Relaxed structures from a DFT study of these cases:
- MoCl5 adsorbed on a full inhibitor layer of butanethiol (bound by BuSH → C4H9S* + ½ H2; 5.7 per nm²) on bare Ru(0001)
- the reaction MoCl5 → MoCl4* + Cl* at a full inhibitor layer of butanethiol (bound by BuSH → C4H9S* + ½ H2; 5.7 per nm²) on bare Ru(0001)
- the reaction [C4H9S]* + MoCl5 → Cl* + [C4H9S]MoCl4 at a full inhibitor layer of butanethiol (bound by BuSH → C4H9S* + ½ H2; 5.7 per nm²) on bare Ru(0001)
- MoCl5 adsorbed on a full inhibitor layer of butanethiol (bound by BuSH → C4H9S* + ½ H2; 5.7 per nm²), less one molecule per cell, on bare Ru(0001)
- the reaction MoCl5 → MoCl5* (between the inhibitors) at a full inhibitor layer of butanethiol (bound by BuSH → C4H9S* + ½ H2; 5.7 per nm²), less one molecule per cell, on bare Ru(0001)
- the reaction [C4H9S]* + MoCl5 → Cl* + [C4H9S]MoCl4 at a full inhibitor layer of butanethiol (bound by BuSH → C4H9S* + ½ H2; 5.7 per nm²), less one molecule per cell, on bare Ru(0001)

They can include metastable forms and reference structures, such as a clean host or a free molecule. Learned potentials proposed many of the starting structures, and made any amorphous part.

A slab (C36Cl5H81MoRu100S9, net moment 0.9 μB), relaxed in r2SCAN+rVV10 with the first 50 atoms held:
232
Lattice="13.485 0 0 -6.7425 11.6784 0 0 0 32.5" pbc="T T F"
Ru 0 1.557 6
Ru 2.697 1.557 6
Ru 5.394 1.557 6
Ru 8.091 1.557 6
Ru 10.788 1.557 6
Ru -1.349 3.893 6
Ru 1.348 3.893 6
Ru 4.045 3.893 6
Ru 6.742 3.893 6
Ru 9.439 3.893 6
Ru -2.697 6.229 6
Ru 0 6.229 6
Ru 2.697 6.229 6
Ru 5.394 6.229 6
Ru 8.091 6.229 6
Ru -4.046 8.564 6
Ru -1.349 8.564 6
Ru 1.348 8.564 6
Ru 4.045 8.564 6
Ru 6.742 8.564 6
Ru -5.394 10.9 6
Ru -2.697 10.9 6
Ru 0 10.9 6
Ru 2.697 10.9 6
Ru 5.394 10.9 6
Ru 1.348 0.779 8.126
Ru 4.045 0.779 8.126
Ru 6.742 0.779 8.126
Ru 9.439 0.779 8.126
Ru 12.136 0.779 8.126
Ru 0 3.114 8.126
Ru 2.697 3.114 8.126
Ru 5.394 3.114 8.126
Ru 8.091 3.114 8.126
Ru 10.788 3.114 8.126
Ru -1.349 5.45 8.126
Ru 1.348 5.45 8.126
Ru 4.045 5.45 8.126
Ru 6.742 5.45 8.126
Ru 9.439 5.45 8.126
Ru -2.697 7.786 8.126
Ru 0 7.786 8.126
Ru 2.697 7.786 8.126
Ru 5.394 7.786 8.126
Ru 8.091 7.786 8.126
Ru -4.046 10.121 8.126
Ru -1.349 10.121 8.126
Ru 1.348 10.121 8.126
Ru 4.045 10.121 8.126
Ru 6.742 10.121 8.126
Ru 5.419 1.546 10.228
Ru 8.07 1.546 10.238
Ru 0.008 1.556 10.244
Ru 2.698 1.558 10.228
Ru -1.345 3.898 10.227
Ru 1.339 3.897 10.231
Ru 4.049 3.89 10.243
Ru 6.724 3.882 10.233
Ru -0.021 6.231 10.24
Ru 2.701 6.238 10.236
Ru 5.391 6.227 10.218
Ru 8.093 6.229 10.226
Ru -4.042 8.55 10.216
Ru -1.356 8.558 10.245
Ru 1.372 8.58 10.246
Ru 4.055 8.562 10.216
Ru 6.73 8.576 10.25
Ru -5.396 10.906 10.239
Ru -2.682 10.902 10.228
Ru 0.02 10.931 10.244
Ru 10.775 1.57 10.269
Ru 9.453 3.9 10.252
Ru -2.679 6.228 10.316
Ru 2.711 10.903 10.296
Ru 5.386 10.883 10.269
Ru 1.36 0.752 12.311
Ru 4.04 0.808 12.28
Ru 12.163 0.767 12.298
Ru 0.037 3.074 12.288
Ru 2.658 3.105 12.288
Ru 5.386 3.095 12.337
Ru 8.041 3.117 12.277
Ru 4.029 5.418 12.309
Ru 6.763 5.434 12.262
Ru 1.396 5.469 12.285
Ru 9.348 5.48 12.34
Ru 5.431 7.736 12.29
Ru 0.048 7.81 12.274
Ru 2.694 7.774 12.306
Ru 8.054 7.777 12.28
Ru -4.031 10.128 12.258
Ru 1.33 10.119 12.339
Ru -1.356 10.157 12.285
Ru 6.79 10.166 12.341
Ru 9.446 0.749 12.39
Ru 10.77 3.128 12.389
Ru -1.311 5.481 12.54
Ru -2.686 7.784 12.526
Ru 4.099 10.076 12.545
Ru 6.773 0.753 12.636
S -1.239 3.756 13.992
S 4.129 8.279 14.045
S -4.24 8.609 13.999
S 2.61 4.715 14.081
S -1.114 7.158 14.065
S 4.155 11.676 14.117
Cl 9.395 2.473 14.182
S 7.886 5.034 14.233
S 4.615 1.867 14.283
S -5.697 11.358 14.362
Cl -1.735 10.328 14.644
Mo 6.497 0.524 14.846
Cl 1.332 10.192 14.77
H 6.789 6.947 15.192
H 12.73 0.923 15.336
H 5.875 5.45 15.317
H 0.744 1.804 15.416
H 2.556 2.339 15.39
C 6.855 5.903 15.493
C 0.296 0.824 15.585
C 3.454 1.818 15.714
H 2.435 6.387 15.713
H 3.238 0.748 15.779
H 11.787 2.427 15.834
C -1.559 3.504 15.783
C 2.653 5.327 15.823
C -4.472 8.373 15.817
C -1.129 6.988 15.901
C 4.247 8.089 15.902
H 7.936 8.513 15.902
H 4.289 7.011 15.994
H 9.228 7.312 15.97
H 3.462 10.372 15.967
C 3.943 11.341 15.952
Cl 7.197 2.466 16.07
H -2.915 5.187 16.057
H 3.696 5.199 16.117
H -0.905 5.936 16.061
H 5.841 9.534 16.054
H -0.589 3.715 16.234
H -2.159 7.173 16.207
H 8.89 0.764 16.301
H 0.866 7.666 16.303
H 3.275 8.43 16.274
H 4.96 11.258 16.32
H -0.339 8.931 16.404
H 9.884 3.642 16.46
C 10.806 4.225 16.518
C -0.155 7.883 16.635
C 5.413 8.721 16.647
H -3.929 10.315 16.558
C 9.873 0.657 16.747
H 10.325 1.649 16.725
H 0.72 5.048 16.702
H 1.75 3.625 16.824
H 6.205 7.982 16.759
H -2.69 9.124 16.827
C -3.77 9.268 16.823
C 1.745 4.716 16.873
H 8.094 4.89 16.936
C 7.319 5.66 16.927
C 0.518 0.339 17.007
H 5.108 2.099 17.039
C 4.052 2.347 17
H 3.987 3.434 17.023
H 6.901 10.989 17.107
H 1.588 0.292 17.215
H 7.774 6.564 17.344
Cl -0.628 11.377 17.31
H 5.766 4.29 17.416
H 12.247 1.256 17.849
C 6.176 5.213 17.828
H 5.379 5.961 17.788
H 0.187 2.26 17.913
C -0.162 1.23 18.043
C -2.242 4.394 17.973
H -1.281 4.916 17.987
C 5.005 9.209 18.041
H 4.067 9.755 17.962
H 3.49 0.659 18.144
C -0.276 7.673 18.143
C 9.678 0.243 18.208
C 3.422 1.745 18.245
C -4.332 8.976 18.218
H 8.071 9.162 18.223
H 2.358 10.991 18.238
H 2.363 2.002 18.309
C 2.206 5.184 18.257
H 2.148 6.277 18.288
H 11.44 3.403 18.399
H 3.266 4.935 18.377
H -3.441 6.127 18.424
H -0.134 6.617 18.385
H -4.216 7.908 18.429
H 5.747 9.931 18.393
H -1.297 7.921 18.457
H 7.947 1.482 18.578
H 1.74 8.358 18.579
H 10.644 0.042 18.683
C 10.256 5.143 18.846
H 4.109 7.377 18.811
H 0.491 9.582 18.801
H 9.311 4.609 18.929
C 0.715 8.523 18.929
C 8.936 1.312 19.002
H 9.485 2.258 18.988
C 4.847 8.129 19.1
H 7.2 4.067 19.349
C 6.598 4.975 19.27
H 5.791 7.614 19.291
H -2.575 9.725 19.253
C -3.663 9.779 19.325
H -3.935 10.833 19.267
C 1.425 4.6 19.427
H 0.357 4.812 19.355
C 0.08 0.795 19.483
H 5.197 1.864 19.46
C 4.147 2.16 19.516
H 1.542 3.517 19.483
H 1.143 0.813 19.73
H 4.105 3.24 19.667
H 7.193 5.807 19.659
H 6.464 11.456 19.659
H 5.734 4.851 19.926
H -2.833 5.29 19.853
H 8.818 1.008 20.044
H 0.686 8.282 19.994
H 4.51 8.571 20.04
H -0.438 1.452 20.184
H -3.965 9.414 20.309
H 3.708 1.685 20.398
H 1.78 5.018 20.371

A slab (C36Cl5H81MoRu100S9, net moment 1 μB), relaxed in r2SCAN+rVV10 with the first 50 atoms held:
232
Lattice="13.485 0 0 -6.7425 11.6784 0 0 0 32.5" pbc="T T F"
Ru 0 1.557 6
Ru 2.697 1.557 6
Ru 5.394 1.557 6
Ru 8.091 1.557 6
Ru 10.788 1.557 6
Ru -1.349 3.893 6
Ru 1.348 3.893 6
Ru 4.045 3.893 6
Ru 6.742 3.893 6
Ru 9.439 3.893 6
Ru -2.697 6.229 6
Ru 0 6.229 6
Ru 2.697 6.229 6
Ru 5.394 6.229 6
Ru 8.091 6.229 6
Ru -4.046 8.564 6
Ru -1.349 8.564 6
Ru 1.348 8.564 6
Ru 4.045 8.564 6
Ru 6.742 8.564 6
Ru -5.394 10.9 6
Ru -2.697 10.9 6
Ru 0 10.9 6
Ru 2.697 10.9 6
Ru 5.394 10.9 6
Ru 1.348 0.779 8.126
Ru 4.045 0.779 8.126
Ru 6.742 0.779 8.126
Ru 9.439 0.779 8.126
Ru 12.136 0.779 8.126
Ru 0 3.114 8.126
Ru 2.697 3.114 8.126
Ru 5.394 3.114 8.126
Ru 8.091 3.114 8.126
Ru 10.788 3.114 8.126
Ru -1.349 5.45 8.126
Ru 1.348 5.45 8.126
Ru 4.045 5.45 8.126
Ru 6.742 5.45 8.126
Ru 9.439 5.45 8.126
Ru -2.697 7.786 8.126
Ru 0 7.786 8.126
Ru 2.697 7.786 8.126
Ru 5.394 7.786 8.126
Ru 8.091 7.786 8.126
Ru -4.046 10.121 8.126
Ru -1.349 10.121 8.126
Ru 1.348 10.121 8.126
Ru 4.045 10.121 8.126
Ru 6.742 10.121 8.126
Ru 0.017 1.566 10.243
Ru 2.698 1.564 10.229
Ru 5.386 1.562 10.205
Ru 8.092 1.563 10.204
Ru 10.785 1.552 10.218
Ru -1.342 3.896 10.219
Ru 9.425 3.906 10.242
Ru -0.008 6.225 10.25
Ru 5.406 6.22 10.248
Ru 8.103 6.227 10.224
Ru -4.041 8.556 10.224
Ru 1.364 8.577 10.235
Ru 4.053 8.564 10.223
Ru 6.733 8.575 10.247
Ru -5.395 10.909 10.243
Ru -2.693 10.893 10.247
Ru 1.343 3.902 10.256
Ru 4.041 3.892 10.256
Ru 6.743 3.891 10.256
Ru -2.678 6.235 10.314
Ru 2.697 6.226 10.256
Ru -1.354 8.56 10.259
Ru -0.001 10.91 10.259
Ru 2.708 10.888 10.277
Ru 5.382 10.882 10.273
Ru 10.738 3.103 12.242
Ru 1.362 0.767 12.308
Ru 4.036 0.811 12.285
Ru 6.758 0.826 12.285
Ru 9.439 0.785 12.283
Ru 12.144 0.781 12.283
Ru -0.024 3.084 12.317
Ru 2.665 3.137 12.334
Ru 5.371 3.088 12.322
Ru 8.09 3.057 12.32
Ru 1.387 5.436 12.331
Ru 4.09 5.429 12.334
Ru 9.375 5.421 12.329
Ru 6.745 5.459 12.299
Ru 0.052 7.786 12.278
Ru 2.676 7.771 12.296
Ru 5.419 7.792 12.296
Ru 8.06 7.765 12.27
Ru -4.048 10.114 12.281
Ru 1.336 10.083 12.34
Ru 6.781 10.173 12.348
Ru -1.384 10.142 12.357
Ru -1.326 5.421 12.529
Ru -2.679 7.777 12.516
Ru 4.057 10.167 12.559
S -1.508 3.659 14.027
S -1.105 7.085 14.047
S 4.037 8.385 14.004
S -4.248 8.561 14.016
S 10.78 0.211 14.123
S 4.806 1.725 14.289
S 1.741 4.198 14.283
S 5.606 5.676 14.286
S -5.667 11.32 14.316
Mo 6.666 0.166 14.532
Cl 8.141 2.2 14.654
Cl 9.213 5.312 14.681
Cl 1.34 9.89 14.735
Cl -1.75 10.207 14.749
H 7.145 4.159 15.244
H 2.748 2.152 15.433
H 12.787 0.757 15.473
H 0.778 1.707 15.486
H 2.478 6.112 15.475
C 0.373 0.704 15.636
C 6.194 4.535 15.594
C 3.668 1.661 15.748
H 5.506 3.7 15.66
H 3.648 4.799 15.683
C 2.589 5.05 15.691
H 3.48 0.587 15.83
C 4.139 8.229 15.835
C -4.563 8.395 15.837
H 5.921 9.418 15.759
C -1.376 3.48 15.86
C -1.09 6.842 15.868
H 7.914 8.801 15.902
H 3.167 10.604 15.891
C 3.885 11.412 15.928
H -1.336 2.398 15.953
H -0.778 5.807 15.975
H 3.931 7.175 16.014
H 8.875 7.311 15.963
H -0.367 3.841 16.066
H -2.137 6.922 16.163
H 6.16 7.744 16.156
H 3.32 8.817 16.248
H 4.866 11.02 16.18
H 0.856 7.608 16.351
C 5.511 8.595 16.356
H -0.411 8.809 16.451
H 9.223 1.22 16.593
H -2.654 5.071 16.603
H 10.142 3.49 16.733
C -0.184 7.763 16.657
H -2.611 8.846 16.68
C 11.08 4.04 16.828
H 7.021 6.115 16.781
H -3.762 10.144 16.798
C 10.149 0.762 16.931
C 6.386 5.235 16.922
C -3.662 9.059 16.86
C 0.728 0.14 17.002
Cl 6.778 0.204 17.014
H 5.343 2.08 17.002
C 4.265 2.22 17.03
C 1.916 4.67 17.001
H 0.876 5.004 16.98
H 1.813 0.137 17.12
H 10.877 1.56 17.057
H 4.082 3.292 17.105
H 1.885 3.578 17.098
H 7.161 10.771 17.057
H 5.427 5.597 17.309
H 8.075 4.108 17.601
C 5.54 8.972 17.84
C 7.059 4.326 17.949
H 5.2 10.003 17.948
H 12.501 0.926 18.022
H 6.547 3.363 17.992
H 0.419 1.964 18.1
H 2.434 10.959 18.145
H 3.873 0.449 18.16
C 0.1 0.916 18.152
H 3.653 5.051 18.219
C 2.582 5.275 18.232
H 2.5 6.365 18.18
C -0.333 7.505 18.155
H 6.581 8.967 18.167
C 9.881 0.106 18.289
C 3.752 1.53 18.287
C -1.86 3.953 18.255
H -0.866 4.413 18.286
H -3.757 7.508 18.34
C -4.019 8.57 18.263
H 2.681 1.722 18.409
H -0.026 6.482 18.391
H -1.392 7.57 18.427
H 8.384 8.615 18.415
H 11.776 2.909 18.539
H 3.659 8.152 18.541
H 5.028 7.059 18.749
H 1.535 8.438 18.734
H 4.057 11.354 18.7
C 4.722 8.104 18.782
H 0.156 9.525 18.768
H 8.415 1.581 18.884
H -2.888 5.693 19.034
C 0.471 8.5 18.979
H -2.251 9.459 19.169
C 9.307 1.099 19.292
H 9.724 4.182 19.265
C 10.716 4.633 19.266
C 7.087 4.952 19.336
H 7.624 5.906 19.332
C -3.324 9.375 19.354
H -3.724 10.39 19.393
C 0.428 0.342 19.524
H 5.561 1.693 19.454
H 10.035 1.875 19.539
C 4.508 1.974 19.532
C 1.983 4.771 19.539
H 2.063 3.684 19.611
H 0.925 5.029 19.625
H 6.857 10.976 19.597
H 1.5 0.38 19.727
H 4.458 3.058 19.663
H 6.073 5.145 19.696
H 4.835 8.452 19.811
H 0.364 8.314 20.05
H 7.571 4.298 20.065
H 9.026 0.6 20.222
H -0.08 0.899 20.316
H -2.366 4.556 20.279
H -3.467 8.922 20.337
H 4.1 1.511 20.434
H 2.497 5.201 20.401

A slab (C36H81Ru100S9), relaxed in r2SCAN+rVV10 with the first 50 atoms held:
226
Lattice="13.485 0 0 -6.7425 11.6784 0 0 0 27.5" pbc="T T F"
Ru 0 1.557 6
Ru 2.697 1.557 6
Ru 5.394 1.557 6
Ru 8.091 1.557 6
Ru 10.788 1.557 6
Ru -1.349 3.893 6
Ru 1.348 3.893 6
Ru 4.045 3.893 6
Ru 6.742 3.893 6
Ru 9.439 3.893 6
Ru -2.697 6.229 6
Ru 0 6.229 6
Ru 2.697 6.229 6
Ru 5.394 6.229 6
Ru 8.091 6.229 6
Ru -4.046 8.564 6
Ru -1.349 8.564 6
Ru 1.348 8.564 6
Ru 4.045 8.564 6
Ru 6.742 8.564 6
Ru -5.394 10.9 6
Ru -2.697 10.9 6
Ru 0 10.9 6
Ru 2.697 10.9 6
Ru 5.394 10.9 6
Ru 1.348 0.779 8.126
Ru 4.045 0.779 8.126
Ru 6.742 0.779 8.126
Ru 9.439 0.779 8.126
Ru 12.136 0.779 8.126
Ru 0 3.114 8.126
Ru 2.697 3.114 8.126
Ru 5.394 3.114 8.126
Ru 8.091 3.114 8.126
Ru 10.788 3.114 8.126
Ru -1.349 5.45 8.126
Ru 1.348 5.45 8.126
Ru 4.045 5.45 8.126
Ru 6.742 5.45 8.126
Ru 9.439 5.45 8.126
Ru -2.697 7.786 8.126
Ru 0 7.786 8.126
Ru 2.697 7.786 8.126
Ru 5.394 7.786 8.126
Ru 8.091 7.786 8.126
Ru -4.046 10.121 8.126
Ru -1.349 10.121 8.126
Ru 1.348 10.121 8.126
Ru 4.045 10.121 8.126
Ru 6.742 10.121 8.126
Ru 5.394 1.545 10.239
Ru 2.7 1.56 10.218
Ru 8.076 1.57 10.224
Ru 10.778 1.55 10.225
Ru -1.345 3.897 10.215
Ru 9.42 3.902 10.222
Ru 5.4 6.228 10.243
Ru 8.109 6.232 10.219
Ru -4.039 8.555 10.232
Ru 1.373 8.574 10.233
Ru 4.05 8.567 10.231
Ru 6.733 8.569 10.246
Ru 0.01 10.9 10.244
Ru 0.014 1.556 10.251
Ru 1.348 3.903 10.256
Ru 4.049 3.885 10.262
Ru 6.741 3.892 10.258
Ru -2.667 6.234 10.304
Ru -0.007 6.22 10.262
Ru 2.698 6.226 10.273
Ru -1.352 8.553 10.251
Ru -5.392 10.9 10.252
Ru -2.701 10.894 10.25
Ru 2.709 10.896 10.262
Ru 5.372 10.879 10.273
Ru 6.747 0.749 12.338
Ru 1.371 0.76 12.311
Ru 4.051 0.784 12.289
Ru 9.415 0.799 12.294
Ru 12.134 0.774 12.264
Ru -0.009 3.074 12.301
Ru 2.673 3.117 12.327
Ru 5.408 3.11 12.309
Ru 8.113 3.134 12.275
Ru 10.702 3.089 12.258
Ru 4.094 5.416 12.331
Ru 6.78 5.445 12.313
Ru 9.375 5.404 12.288
Ru 0.05 7.832 12.309
Ru 2.665 7.774 12.329
Ru 5.421 7.802 12.304
Ru 8.077 7.763 12.278
Ru -4.035 10.123 12.313
Ru -1.309 10.135 12.276
Ru 1.298 10.109 12.281
Ru 6.748 10.168 12.342
Ru 1.404 5.423 12.36
Ru -1.358 5.406 12.549
Ru -2.676 7.784 12.554
Ru 3.997 10.198 12.622
S -1.504 3.581 13.989
S -1.094 7.082 14.046
S 4.05 8.387 14.015
S -4.245 8.535 14.039
S 5.347 1.275 14.132
S 10.238 0.093 14.303
S 1.782 4.088 14.283
S 5.688 5.509 14.32
S -5.865 11.346 14.304
H 1.236 11.352 15.071
H 0.276 1.756 15.297
H 7.321 4.039 15.311
H -2.836 11.455 15.345
H 12.467 0.554 15.525
C 4.9 0.169 15.57
C 0.059 0.723 15.572
H 5.698 3.419 15.593
H 3.781 4.124 15.643
C 6.307 4.324 15.605
H -1.124 11.022 15.566
C 2.213 11.302 15.559
C 2.808 4.603 15.731
H 2.941 5.685 15.681
H 7.72 8.013 15.74
C 8.813 7.979 15.75
C -1.741 3.396 15.79
H 9.105 6.926 15.805
H 11.6 2.325 15.929
H -2.935 5.178 15.946
C -0.997 6.856 15.861
C 4.093 8.309 15.851
H 2.405 10.271 15.862
H -0.642 5.831 15.982
H 4.414 7.281 16.043
H 4.868 10.302 16.013
H 9.647 3.701 16.13
H 0.912 7.797 16.109
H -0.781 3.672 16.236
H -2.018 6.926 16.237
H 3.059 8.423 16.19
H 6.058 9.045 16.245
C 10.596 4.18 16.387
H 8.705 1.563 16.457
H -0.448 8.85 16.485
C 5.026 9.325 16.479
C -0.078 7.822 16.578
H -4.158 9.882 16.59
C 9.082 0.573 16.742
H 4.254 1.822 16.767
C 0.624 0.38 16.939
C 4.934 0.964 16.857
C -4.098 8.827 16.871
H 1.695 0.623 16.955
H 10.148 0.703 16.978
H 5.937 1.383 16.995
H 1.988 3.076 16.999
C 2.082 4.17 16.994
H 1.056 4.559 16.972
C 6.265 5.021 16.956
H 6.964 5.867 16.954
H -3.033 8.607 17.015
H 5.271 5.457 17.106
H -6.185 10.977 17.098
H 0.555 11.669 17.806
C 10.774 4.269 17.905
H -3.233 11.471 17.941
C 8.373 0.064 17.99
H 0.017 2.18 17.965
H 7.57 3.65 17.974
C 0.006 7.403 18.047
C 4.829 9.442 17.992
C 4.537 0.14 18.075
H 12.335 0.878 18.056
C -0.075 1.096 18.092
H 5.878 3.241 18.088
C 6.574 4.084 18.118
H -1.652 4.45 18.131
H 0.379 6.374 18.09
H 7.644 9.084 18.095
H -1.589 10.912 18.128
H 8.899 5.295 18.222
H 2.869 5.726 18.246
H -3.182 6.352 18.192
C -4.87 8.586 18.172
H 3.844 9.878 18.188
H 1.969 10.722 18.184
H 3.773 4.227 18.319
C 2.758 4.635 18.277
H 8.391 7.519 18.264
H 10.531 3.301 18.356
H 5.554 10.163 18.381
C 9.942 5.376 18.525
H -1.005 7.373 18.47
H 4.17 7.425 18.471
H 5.912 7.638 18.528
H 1.891 8.381 18.481
C 4.961 8.126 18.746
C 0.886 8.297 18.904
H 0.47 9.304 18.976
H 8.29 1.944 19.078
C 8.644 0.92 19.219
H 4.042 1.832 19.338
C 0.492 0.682 19.444
C 4.652 0.924 19.375
H 9.717 0.967 19.426
C -4.149 9.056 19.426
H -3.991 10.135 19.417
H 1.568 0.872 19.489
C 1.99 4.231 19.528
H 0.976 4.64 19.519
C 6.479 4.761 19.479
H -3.169 8.579 19.517
H 5.684 1.232 19.558
H 1.9 3.144 19.597
H 9.979 5.362 19.616
H 7.151 5.619 19.551
H -6.395 11.291 19.621
H 5.466 5.128 19.658
H 4.901 8.28 19.826
H 0.985 7.901 19.917
H 8.152 0.516 20.106
H 4.322 0.335 20.234
H 0.022 1.225 20.266
H 6.733 4.071 20.287
H -4.723 8.813 20.323
H 2.484 4.583 20.436

A slab (C36H81Ru100S9), relaxed in r2SCAN+rVV10 with the first 50 atoms held:
226
Lattice="13.485 0 0 -6.7425 11.6784 0 0 0 27.5" pbc="T T F"
Ru 0 1.557 6
Ru 2.697 1.557 6
Ru 5.394 1.557 6
Ru 8.091 1.557 6
Ru 10.788 1.557 6
Ru -1.349 3.893 6
Ru 1.348 3.893 6
Ru 4.045 3.893 6
Ru 6.742 3.893 6
Ru 9.439 3.893 6
Ru -2.697 6.229 6
Ru 0 6.229 6
Ru 2.697 6.229 6
Ru 5.394 6.229 6
Ru 8.091 6.229 6
Ru -4.046 8.564 6
Ru -1.349 8.564 6
Ru 1.348 8.564 6
Ru 4.045 8.564 6
Ru 6.742 8.564 6
Ru -5.394 10.9 6
Ru -2.697 10.9 6
Ru 0 10.9 6
Ru 2.697 10.9 6
Ru 5.394 10.9 6
Ru 1.348 0.779 8.126
Ru 4.045 0.779 8.126
Ru 6.742 0.779 8.126
Ru 9.439 0.779 8.126
Ru 12.136 0.779 8.126
Ru 0 3.114 8.126
Ru 2.697 3.114 8.126
Ru 5.394 3.114 8.126
Ru 8.091 3.114 8.126
Ru 10.788 3.114 8.126
Ru -1.349 5.45 8.126
Ru 1.348 5.45 8.126
Ru 4.045 5.45 8.126
Ru 6.742 5.45 8.126
Ru 9.439 5.45 8.126
Ru -2.697 7.786 8.126
Ru 0 7.786 8.126
Ru 2.697 7.786 8.126
Ru 5.394 7.786 8.126
Ru 8.091 7.786 8.126
Ru -4.046 10.121 8.126
Ru -1.349 10.121 8.126
Ru 1.348 10.121 8.126
Ru 4.045 10.121 8.126
Ru 6.742 10.121 8.126
Ru 2.716 1.573 10.226
Ru 5.392 1.562 10.223
Ru 8.071 1.556 10.222
Ru 10.792 1.558 10.232
Ru -1.341 3.882 10.248
Ru 9.444 3.898 10.229
Ru 0.002 6.219 10.236
Ru 2.675 6.233 10.217
Ru 5.4 6.24 10.227
Ru 8.113 6.234 10.244
Ru -4.033 8.557 10.232
Ru 1.367 8.567 10.246
Ru 4.049 8.574 10.229
Ru -5.381 10.904 10.24
Ru -2.701 10.893 10.229
Ru -0.001 10.909 10.239
Ru 0.008 1.561 10.255
Ru 1.35 3.895 10.25
Ru 4.063 3.883 10.261
Ru 6.724 3.881 10.256
Ru -2.68 6.245 10.292
Ru -1.374 8.546 10.266
Ru 6.748 8.57 10.253
Ru 2.733 10.9 10.259
Ru 5.376 10.895 10.273
Ru 1.375 0.807 12.311
Ru 4.043 0.763 12.285
Ru 6.767 0.776 12.311
Ru 9.46 0.784 12.273
Ru 12.216 0.811 12.344
Ru 0.036 3.145 12.293
Ru 2.641 3.131 12.291
Ru 8.127 3.092 12.272
Ru 10.826 3.109 12.302
Ru -1.286 5.434 12.342
Ru 1.37 5.433 12.286
Ru 4.012 5.438 12.277
Ru 9.414 5.399 12.335
Ru 6.745 5.486 12.299
Ru 2.698 7.741 12.306
Ru 0.036 7.793 12.311
Ru 5.445 7.792 12.309
Ru 8.088 7.778 12.304
Ru -4.027 10.149 12.311
Ru -1.309 10.102 12.299
Ru 6.757 10.126 12.301
Ru 1.335 10.163 12.287
Ru 5.35 3.132 12.595
Ru 4 10.2 12.622
Ru -2.662 7.673 12.668
S 5.312 4.922 14.034
S 4.052 8.381 14.011
S -4.248 8.688 14.039
S 0.177 0.127 14.145
S 5.319 1.336 14.076
S 9.196 3.87 14.126
S 0.047 9.375 14.057
S 10.318 0.171 14.306
S -1.457 6.505 14.385
H 7.151 3.725 15.306
H 8.314 0.837 15.43
H 0.224 2.088 15.519
H 3.167 3.647 15.488
H -2.308 4.566 15.537
H 2.674 5.308 15.482
H 1.762 10.77 15.535
H 4.092 0.04 15.625
C 9.032 0.038 15.636
H 3.507 1.698 15.6
C 8.099 4.167 15.608
C -0.164 1.081 15.693
C 4.408 1.086 15.679
H 7.971 5.251 15.661
H 8.176 7.387 15.724
C 8.492 8.433 15.706
H -1.647 9.146 15.688
H 7.595 9.059 15.66
H 12.23 1.127 15.757
C 4.785 5.006 15.788
C -2.303 5.627 15.783
C 3.624 8.393 15.797
C -0.645 9.575 15.752
H -3.336 5.972 15.863
H 2.854 9.158 15.88
H -0.729 10.654 15.888
C 3.343 4.604 15.992
H 3.147 7.425 15.976
H 4.982 6.038 16.087
H 5.461 4.359 16.348
H 5.562 7.925 16.64
H 5.192 9.637 16.579
H 0.28 7.867 16.666
C 4.752 8.652 16.775
H 1.19 9.347 16.847
H -3.768 9.821 16.796
C 0.441 0.419 16.919
H 1.53 0.556 16.921
H 6.166 0.823 16.887
C 5.218 1.373 16.925
H 8.353 2.512 16.934
C 8.577 3.581 16.92
H -0.449 5.705 16.853
H -3.223 8.148 16.881
C -4.113 8.784 16.884
C 0.178 8.939 16.853
H 7.019 11.015 16.869
C 9.74 0.216 16.97
H 10.253 1.185 16.968
H 5.488 2.434 16.967
H 9.66 3.671 17.016
C -1.511 5.89 17.053
H 3.791 11.144 17.058
H 0.876 4.18 17.194
H 1.817 2.703 17.299
H -1.584 6.945 17.327
C 3.005 4.488 17.477
C 1.72 3.712 17.704
H 2.931 5.489 17.919
H -1.848 3.977 17.977
H 3.826 3.984 18.003
H 6.811 4.216 17.99
H 8.051 0.895 18.116
H -0.27 2.049 18.142
C 7.9 4.265 18.109
H 8.152 5.333 18.086
H -2.564 11.603 18.121
C 8.834 0.136 18.192
C -0.175 0.961 18.21
C 4.448 0.986 18.185
H 3.503 1.536 18.207
C -1.964 5.038 18.232
H 8.185 7.589 18.217
C -4.88 8.602 18.19
C 4.196 8.575 18.197
C -0.44 9.193 18.226
H 7.748 9.28 18.184
H 1.572 10.855 18.199
H 12.289 0.578 18.296
H -1.448 8.771 18.258
H 3.361 9.278 18.279
H 10.451 5.2 18.395
H 3.76 7.581 18.35
H -0.569 10.272 18.367
H 1.474 3.622 18.765
H 0.6 7.56 19.2
H 5.661 9.848 19.161
H 6.016 8.125 19.29
C 5.21 8.862 19.292
H 1.619 1.045 19.425
H -0.133 5.254 19.376
C 0.396 8.62 19.363
C -4.042 8.836 19.438
H 1.36 9.128 19.442
H -3.58 9.827 19.424
C 9.596 0.312 19.499
C 0.622 0.6 19.456
H 6.157 0.685 19.49
C 5.22 1.247 19.47
H 10.129 1.266 19.515
H 7.961 2.631 19.533
C 8.28 3.672 19.459
C -1.212 5.343 19.52
H -3.241 8.097 19.518
H -5.989 11.197 19.548
H 5.471 2.306 19.567
H 9.361 3.695 19.613
H 3.594 11.197 19.63
H -1.414 6.362 19.859
H 4.64 0.959 20.349
H 7.813 4.219 20.28
H -1.5 4.66 20.322
H -0.111 8.721 20.325
H -4.651 8.767 20.342
H 4.741 8.841 20.278
H 8.927 0.289 20.362
H 0.126 0.954 20.363
